Relaxed structures from a DFT study of Ir on Cu's site in Cu (Fm-3m)

They can include metastable forms and reference structures, such as a clean host or a free molecule. Learned potentials proposed many of the starting structures, and made any amorphous part.

A periodic cell (Cu215Ir), relaxed in r2SCAN:
216
Lattice="0 10.7276 10.7276 10.7276 0 10.7276 10.7276 10.7276 0" pbc="T T T"
Ir 0 0 0
Cu 1.811 1.811 0
Cu 3.58 3.58 0
Cu 5.364 5.364 0
Cu 7.147 7.147 0
Cu 8.916 8.916 0
Cu 1.811 0 1.811
Cu 0 1.811 1.811
Cu 3.584 1.793 1.793
Cu 1.793 3.584 1.793
Cu 5.366 3.577 1.789
Cu 3.577 5.366 1.789
Cu 7.15 5.362 1.789
Cu 8.935 7.144 1.793
Cu 5.362 7.15 1.789
Cu 7.144 8.935 1.793
Cu 10.728 8.916 1.811
Cu 8.916 10.728 1.811
Cu 3.58 0 3.58
Cu 1.793 1.793 3.584
Cu 5.366 1.789 3.577
Cu 0 3.58 3.58
Cu 3.578 3.578 3.578
Cu 7.152 3.575 3.575
Cu 1.789 5.366 3.577
Cu 5.364 5.364 3.577
Cu 8.938 5.362 3.577
Cu 7.149 7.149 3.578
Cu 10.728 7.147 3.58
Cu 3.575 7.152 3.575
Cu 5.362 8.938 3.577
Cu 8.935 8.935 3.584
Cu 12.52 8.935 3.584
Cu 7.147 10.728 3.58
Cu 10.728 10.728 3.585
Cu 8.935 12.52 3.584
Cu 5.364 0 5.364
Cu 3.577 1.789 5.366
Cu 7.15 1.789 5.362
Cu 1.789 3.577 5.366
Cu 5.364 3.577 5.364
Cu 8.938 3.577 5.362
Cu 0 5.364 5.364
Cu 3.577 5.364 5.364
Cu 7.151 5.364 5.364
Cu 10.728 5.364 5.364
Cu 1.789 7.15 5.362
Cu 5.364 7.151 5.364
Cu 8.938 7.15 5.366
Cu 12.517 7.15 5.366
Cu 3.577 8.938 5.362
Cu 7.15 8.938 5.366
Cu 10.728 8.938 5.365
Cu 14.305 8.938 5.366
Cu 5.364 10.728 5.364
Cu 8.938 10.728 5.365
Cu 12.517 10.728 5.365
Cu 7.15 12.517 5.366
Cu 10.728 12.517 5.365
Cu 8.938 14.305 5.366
Cu 7.147 0 7.147
Cu 8.935 1.793 7.144
Cu 7.149 3.578 7.149
Cu 10.728 3.58 7.147
Cu 0 7.147 7.147
Cu 3.578 7.149 7.149
Cu 1.793 8.935 7.144
Cu 3.58 10.728 7.147
Cu 5.362 1.789 7.15
Cu 3.575 3.575 7.152
Cu 1.789 5.362 7.15
Cu 5.364 5.364 7.151
Cu 8.938 5.366 7.15
Cu 12.517 5.366 7.15
Cu 7.152 7.152 7.152
Cu 10.728 7.152 7.152
Cu 14.303 7.152 7.152
Cu 5.366 8.938 7.15
Cu 8.94 8.94 7.152
Cu 12.515 8.94 7.152
Cu 16.089 8.938 7.15
Cu 7.152 10.728 7.152
Cu 10.728 10.728 7.152
Cu 14.304 10.728 7.152
Cu 5.366 12.517 7.15
Cu 8.94 12.515 7.152
Cu 12.515 12.515 7.152
Cu 7.152 14.303 7.152
Cu 10.728 14.304 7.152
Cu 8.938 16.089 7.15
Cu 8.916 0 8.916
Cu 7.144 1.793 8.935
Cu 10.728 1.811 8.916
Cu 5.362 3.577 8.938
Cu 8.935 3.584 8.935
Cu 12.52 3.584 8.935
Cu 3.577 5.362 8.938
Cu 7.15 5.366 8.938
Cu 10.728 5.365 8.938
Cu 14.305 5.366 8.938
Cu 1.793 7.144 8.935
Cu 5.366 7.15 8.938
Cu 8.94 7.152 8.94
Cu 12.515 7.152 8.94
Cu 16.089 7.15 8.938
Cu 0 8.916 8.916
Cu 3.584 8.935 8.935
Cu 7.152 8.94 8.94
Cu 10.728 8.94 8.94
Cu 14.303 8.94 8.94
Cu 17.872 8.935 8.935
Cu 1.811 10.728 8.916
Cu 5.365 10.728 8.938
Cu 8.94 10.728 8.94
Cu 12.515 10.728 8.94
Cu 16.091 10.728 8.938
Cu 3.584 12.52 8.935
Cu 7.152 12.515 8.94
Cu 10.728 12.515 8.94
Cu 14.303 12.515 8.94
Cu 5.366 14.305 8.938
Cu 8.94 14.303 8.94
Cu 12.515 14.303 8.94
Cu 7.15 16.089 8.938
Cu 10.728 16.091 8.938
Cu 8.935 17.872 8.935
Cu 8.916 1.811 10.728
Cu 7.147 3.58 10.728
Cu 10.728 3.585 10.728
Cu 5.364 5.364 10.728
Cu 8.938 5.365 10.728
Cu 12.517 5.365 10.728
Cu 3.58 7.147 10.728
Cu 7.152 7.152 10.728
Cu 10.728 7.152 10.728
Cu 14.304 7.152 10.728
Cu 1.811 8.916 10.728
Cu 5.365 8.938 10.728
Cu 8.94 8.94 10.728
Cu 12.515 8.94 10.728
Cu 16.091 8.938 10.728
Cu 3.585 10.728 10.728
Cu 7.152 10.728 10.728
Cu 10.728 10.728 10.728
Cu 14.304 10.728 10.728
Cu 17.87 10.728 10.728
Cu 5.365 12.517 10.728
Cu 8.94 12.515 10.728
Cu 12.515 12.515 10.728
Cu 16.091 12.517 10.728
Cu 7.152 14.304 10.728
Cu 10.728 14.304 10.728
Cu 14.304 14.304 10.728
Cu 8.938 16.091 10.728
Cu 12.517 16.091 10.728
Cu 10.728 17.87 10.728
Cu 8.935 3.584 12.52
Cu 7.15 5.366 12.517
Cu 10.728 5.365 12.517
Cu 5.366 7.15 12.517
Cu 8.94 7.152 12.515
Cu 12.515 7.152 12.515
Cu 3.584 8.935 12.52
Cu 7.152 8.94 12.515
Cu 10.728 8.94 12.515
Cu 14.303 8.94 12.515
Cu 5.365 10.728 12.517
Cu 8.94 10.728 12.515
Cu 12.515 10.728 12.515
Cu 16.091 10.728 12.517
Cu 7.152 12.515 12.515
Cu 10.728 12.515 12.515
Cu 14.303 12.515 12.515
Cu 17.872 12.52 12.52
Cu 8.94 14.303 12.515
Cu 12.515 14.303 12.515
Cu 16.089 14.305 12.517
Cu 10.728 16.091 12.517
Cu 14.305 16.089 12.517
Cu 12.52 17.872 12.52
Cu 8.938 5.366 14.305
Cu 7.152 7.152 14.303
Cu 10.728 7.152 14.304
Cu 5.366 8.938 14.305
Cu 8.94 8.94 14.303
Cu 12.515 8.94 14.303
Cu 7.152 10.728 14.304
Cu 10.728 10.728 14.304
Cu 14.304 10.728 14.304
Cu 8.94 12.515 14.303
Cu 12.515 12.515 14.303
Cu 16.089 12.517 14.305
Cu 10.728 14.304 14.304
Cu 14.303 14.303 14.303
Cu 17.877 14.306 14.306
Cu 12.517 16.089 14.305
Cu 16.091 16.091 14.304
Cu 14.306 17.877 14.306
Cu 8.938 7.15 16.089
Cu 7.15 8.938 16.089
Cu 10.728 8.938 16.091
Cu 8.938 10.728 16.091
Cu 12.517 10.728 16.091
Cu 10.728 12.517 16.091
Cu 14.305 12.517 16.089
Cu 12.517 14.305 16.089
Cu 16.091 14.304 16.091
Cu 14.304 16.091 16.091
Cu 17.879 16.091 16.091
Cu 16.091 17.879 16.091
Cu 8.935 8.935 17.872
Cu 10.728 10.728 17.87
Cu 12.52 12.52 17.872
Cu 14.306 14.306 17.877
Cu 16.091 16.091 17.879
Cu 17.877 17.877 17.877
